Relaxed crystal structures

ScSbSi2Se6 (R3), relaxed in r2SCAN+rVV10:
{"group": "R3", "cell": {"a": 6.617, "c": 20.152}, "sites": [["Sc", "3a", 0, 0, 0.3333], ["Sb", "3a", 0, 0, 0.6664], ["Si", "3a", 0, 0, 0.0559], ["Si", "3a", 0, 0, 0.9437], ["Se", "9b", 0.0201, 0.3419, 0.0874], ["Se", "9b", 0.0207, 0.6786, 0.9124]]}

ScSbSi2S6 (R3), relaxed in r2SCAN+rVV10:
{"group": "R3", "cell": {"a": 6.329, "c": 19.256}, "sites": [["Sc", "3a", 0, 0, 0.3333], ["Sb", "3a", 0, 0, 0.6658], ["Si", "3a", 0, 0, 0.0578], ["Si", "3a", 0, 0, 0.9415], ["S", "9b", 0.0213, 0.3375, 0.0861], ["S", "9b", 0.0229, 0.6849, 0.9131]]}

TlSbSi2S6 (C2/c), relaxed in r2SCAN+rVV10:
{"group": "C2/c", "cell": {"a": 8.439, "b": 8.485, "c": 15.455, "beta": 89.05}, "sites": [["Tl", "4e", 0, 0.2312, 0.25], ["Sb", "4e", 0, 0.6922, 0.25], ["Si", "8f", 0.0119, 0.8962, 0.0714], ["S", "8f", 0.8385, 0.8932, 0.1763], ["S", "8f", 0.1789, 0.7306, 0.1068], ["S", "8f", 0.1055, 0.1287, 0.05]]}

TlSbSi2Se6 (C2/c), relaxed in r2SCAN+rVV10:
{"group": "C2/c", "cell": {"a": 9.233, "b": 8.221, "c": 16.324, "beta": 85.44}, "sites": [["Tl", "4e", 0, 0.21, 0.25], ["Sb", "4e", 0, 0.6641, 0.25], ["Si", "8f", 0.0114, 0.8843, 0.0705], ["Se", "8f", 0.8375, 0.8757, 0.1819], ["Se", "8f", 0.1764, 0.7037, 0.1019], ["Se", "8f", 0.1002, 0.1439, 0.0496]]}

TlSbSi2Se6 (P-1), relaxed in r2SCAN+rVV10:
{"group": "P-1", "cell": {"a": 6.592, "b": 6.605, "c": 15.124, "alpha": 79.95, "beta": 91.58, "gamma": 68.96}, "sites": [["Tl", "2i", 0.5198, 0.1819, 0.1264], ["Sb", "2i", 0.3999, 0.5811, 0.2911], ["Si", "2i", 0.156, 0.8212, 0.0733], ["Si", "2i", 0.1278, 0.8629, 0.4371], ["Se", "2i", 1.0466, 0.6319, 0.1907], ["Se", "2i", 0.2765, -0.0112, 0.3146], ["Se", "2i", 0.5183, 0.7086, 0.0868], ["Se", "2i", 0.217, 0.4978, 0.4395], ["Se", "2i", 0.9929, 0.2014, 0.0629], ["Se", "2i", 0.7602, 0.0594, 0.4325]]}

GaSnSbSiS6 (P-1), relaxed in optB86b-vdW:
{"group": "P-1", "cell": {"a": 6.12, "b": 7.174, "c": 14.899, "alpha": 76.7, "beta": 91.16, "gamma": 53.08}, "sites": [["Sn", "2i", 0.2621, 0.2939, 0.1583], ["Sb", "2i", 0.2724, 0.6517, 0.3388], ["Ga", "2i", 0.0205, 0.8924, 0.1018], ["Si", "2i", 0.4765, 0.8972, 0.4306], ["S", "2i", 0.7583, 0.8793, 0.2037], ["S", "2i", 0.1294, 0.0908, 0.3156], ["S", "2i", 0.4609, 0.5753, 0.1952], ["S", "2i", 0.262, 0.4661, 0.5724], ["S", "2i", 0.9556, 0.2448, 0.0286], ["S", "2i", 0.6611, 0.0748, 0.434]]}

CsGaSb4Si2S12 (P-42c), relaxed in r2SCAN:
{"group": "P-42c", "cell": {"a": 10.345, "c": 9.913}, "sites": [["Cs", "2b", 0.5, 0, 0.25], ["Ga", "2e", 0, 0, 0], ["Si", "4i", 0.2523, 0.5, 0.25], ["Sb", "8n", 0.269, 0.7723, 0.0218], ["S", "8n", 0.1293, 0.5948, 0.1076], ["S", "8n", 0.3636, 0.6253, 0.8489], ["S", "8n", 0.101, 0.8461, 0.8707]]}

CsGaSb4Si2Se12 (P-42c), relaxed in r2SCAN+rVV10:
{"group": "P-42c", "cell": {"a": 10.693, "c": 10.272}, "sites": [["Cs", "2b", 0.5, 0, 0.25], ["Ga", "2e", 0, 0, 0], ["Si", "4i", 0.2503, 0.5, 0.25], ["Sb", "8n", 0.2711, 0.776, 0.0249], ["Se", "8n", 0.1208, 0.6002, 0.1069], ["Se", "8n", 0.3639, 0.6195, 0.8545], ["Se", "8n", 0.1052, 0.8496, 0.8629]]}

CsAlSb4Si2Se12 (P-42c), relaxed in r2SCAN+rVV10:
{"group": "P-42c", "cell": {"a": 10.685, "c": 10.279}, "sites": [["Cs", "2b", 0.5, 0, 0.25], ["Al", "2e", 0, 0, 0], ["Si", "4i", 0.2509, 0.5, 0.25], ["Sb", "8n", 0.271, 0.7764, 0.0247], ["Se", "8n", 0.1209, 0.6006, 0.1075], ["Se", "8n", 0.364, 0.6191, 0.8549], ["Se", "8n", 0.1038, 0.8501, 0.8639]]}

CsGaSiSe4 (I-4), relaxed in r2SCAN+rVV10:
{"group": "I-4", "cell": {"a": 8.487, "c": 5.978}, "sites": [["Cs", "2a", 0, 0, 0], ["Ga", "2c", 0, 0.5, 0.25], ["Si", "2d", 0, 0.5, 0.75], ["Se", "8g", 0.1843, 0.3923, 0.9836]]}

KGaSb4Si2Se12 (P-42c), relaxed in r2SCAN+rVV10:
{"group": "P-42c", "cell": {"a": 10.697, "c": 10.188}, "sites": [["K", "2b", 0.5, 0, 0.25], ["Ga", "2e", 0, 0, 0], ["Si", "4i", 0.2494, 0.5, 0.25], ["Sb", "8n", 0.2712, 0.7772, 0.0265], ["Se", "8n", 0.1206, 0.6003, 0.1053], ["Se", "8n", 0.364, 0.6204, 0.855], ["Se", "8n", 0.1045, 0.8481, 0.8628]]}

CsGaSb4Si2Se12 (Cc), relaxed in r2SCAN+rVV10:
{"group": "Cc", "cell": {"a": 14.784, "b": 14.818, "c": 10.717, "beta": 90.06}, "sites": [["Cs", "4a", 0.001, 0.7421, 0.0012], ["Ga", "4a", 0.1264, 0.6261, 0.4992], ["Si", "4a", 0.8748, 0.8761, 0.5018], ["Si", "4a", 0.2481, 0.0012, 0.2507], ["Sb", "4a", 0.2749, 0.7531, 0.2726], ["Sb", "4a", 0.7261, 0.7567, 0.2743], ["Sb", "4a", 0.0014, 0.483, 0.7286], ["Sb", "4a", -0.0026, 0.0315, 0.7258], ["Se", "4a", 0.1109, 0.7448, 0.3465], ["Se", "4a", 0.0071, 0.6465, 0.6497], ["Se", "4a", 0.9935, 0.8672, 0.6387], ["Se", "4a", 0.8896, 0.756, 0.3702], ["Se", "4a", 0.2399, 0.6292, 0.1055], ["Se", "4a", 0.8777, 0.99, 0.8945], ["Se", "4a", 0.116, 0.5195, 0.901], ["Se", "4a", 0.7728, 0.8653, 0.1003], ["Se", "4a", 0.231, 0.8822, 0.1171], ["Se", "4a", 0.7679, 0.6239, 0.1247], ["Se", "4a", 0.8676, 0.5189, 0.8821], ["Se", "4a", 0.125, 0.9813, 0.8783]]}

CsGaSb4Si2Se12 (I-42d), relaxed in r2SCAN+rVV10:
{"group": "I-42d", "cell": {"a": 14.287, "c": 13.141}, "sites": [["Cs", "4b", 0, 0, 0.5], ["Ga", "4a", 0, 0, 0], ["Si", "8d", 0.6276, 0.25, 0.125], ["Sb", "16e", 0.7752, 0.0324, 0.1291], ["Se", "16e", 0.9226, 0.1249, 0.0894], ["Se", "16e", 0.7073, 0.1672, 0.2449], ["Se", "16e", 0.86, 0.9518, 0.2835]]}
